Relaxed crystal structures

Li3AuO (Pm-3m), relaxed in r2SCAN:
{"group": "Pm-3m", "cell": {"a": 3.924}, "sites": [["Li", "3c", 0, 0.5, 0.5], ["Au", "1a", 0, 0, 0], ["O", "1b", 0.5, 0.5, 0.5]]}

K3AuO (Cmcm), relaxed in r2SCAN:
{"group": "Cmcm", "cell": {"a": 3.994, "b": 13.873, "c": 10.168}, "sites": [["K", "4c", 0, 0.9465, 0.25], ["K", "8f", 0, 0.6203, 0.0386], ["Au", "4c", 0, 0.25, 0.25], ["O", "4a", 0, 0, 0]]}
